Relaxed structures: Si0.75Ge0.25/Si0.8125Ge0.1875 on Si(001)

Each layer is strained to the substrate's lattice, and an alloy is one quasirandom cell.

A superlattice of the two layers (Ge20Si76), relaxed in r2SCAN:
96
Lattice="7.682 0 0 0 7.682 0 0 0 33.0333" pbc="T T T"
Si 0.003 0 0.708
Si 0.04 3.842 0.679
Si 3.8 3.848 0.661
Si 3.837 7.676 0.681
Si 5.749 0.017 2.045
Ge 5.755 3.822 2.026
Si 1.927 3.85 2.07
Si 1.932 7.673 2.061
Si 1.951 1.917 3.407
Si 5.729 1.901 3.424
Si 1.927 5.765 3.441
Ge 5.755 5.781 3.459
Ge 0 1.912 4.777
Si 3.837 1.936 4.804
Si 3.811 5.745 4.837
Si 0.03 5.769 4.814
Ge 3.839 0.007 6.219
Si 3.817 3.832 6.191
Ge 0.024 3.857 6.21
Ge 0.001 7.665 6.24
Si 1.925 0.025 7.621
Si 1.949 3.816 7.599
Ge 5.731 3.844 7.619
Si 5.756 7.68 7.641
Si 1.925 1.921 8.981
Si 5.758 1.9 9.009
Ge 1.928 5.761 8.986
Si 5.754 5.782 9.016
Si 0.011 1.918 10.351
Si 3.831 1.914 10.357
Si 3.857 5.77 10.385
Si 7.666 5.765 10.378
Si 0.006 0.009 11.735
Si 3.835 0.006 11.736
Si 0.022 3.834 11.712
Si 3.82 3.837 11.709
Si 1.924 -0.001 13.108
Si 5.758 0.025 13.082
Si 1.924 3.843 13.09
Ge 5.759 3.815 13.089
Si 1.946 1.928 14.454
Si 5.735 1.891 14.483
Si 1.921 5.756 14.467
Ge 5.761 5.793 14.499
Ge 0.007 1.917 15.848
Si 3.833 1.918 15.85
Si 0.036 5.766 15.864
Si 3.806 5.765 15.863
Si 3.854 3.843 17.207
Si 7.67 3.864 17.227
Si 0.041 7.66 17.235
Si 3.801 7.681 17.215
Si 1.927 0.001 18.625
Ge 1.926 3.839 18.616
Si 5.757 3.867 18.579
Ge 5.756 7.654 18.578
Si 1.923 1.898 20.007
Ge 5.76 1.945 19.992
Si 5.757 5.738 19.987
Si 1.925 5.783 20.003
Si 7.677 5.76 21.344
Si 0.022 1.921 21.374
Si 3.82 1.92 21.384
Si 3.847 5.76 21.358
Si 0.002 3.848 22.714
Si 3.84 3.847 22.731
Si 3.847 7.674 22.731
Si 7.677 7.674 22.713
Si 5.771 -0.001 24.089
Si 5.77 3.841 24.089
Si 1.913 3.869 24.07
Si 1.913 7.654 24.07
Ge 1.895 1.924 25.446
Si 5.787 1.917 25.448
Si 1.896 5.758 25.446
Si 5.786 5.764 25.446
Si 0.002 5.761 26.828
Ge 3.839 5.761 26.83
Ge 3.869 1.921 26.86
Si 7.657 1.921 26.854
Si 7.658 3.849 28.2
Si 3.865 3.851 28.245
Si 0.02 7.675 28.196
Si 3.819 7.673 28.241
Ge 1.91 3.843 29.606
Si 5.772 3.871 29.597
Si 1.909 7.68 29.596
Ge 5.771 7.651 29.594
Si 1.913 1.89 30.982
Ge 5.768 1.945 31.001
Si 5.771 5.738 31.007
Si 1.911 5.791 30.987
Si 3.833 5.765 32.339
Si 0.034 1.914 32.377
Si 3.806 1.916 32.361
Si 0.007 5.767 32.365
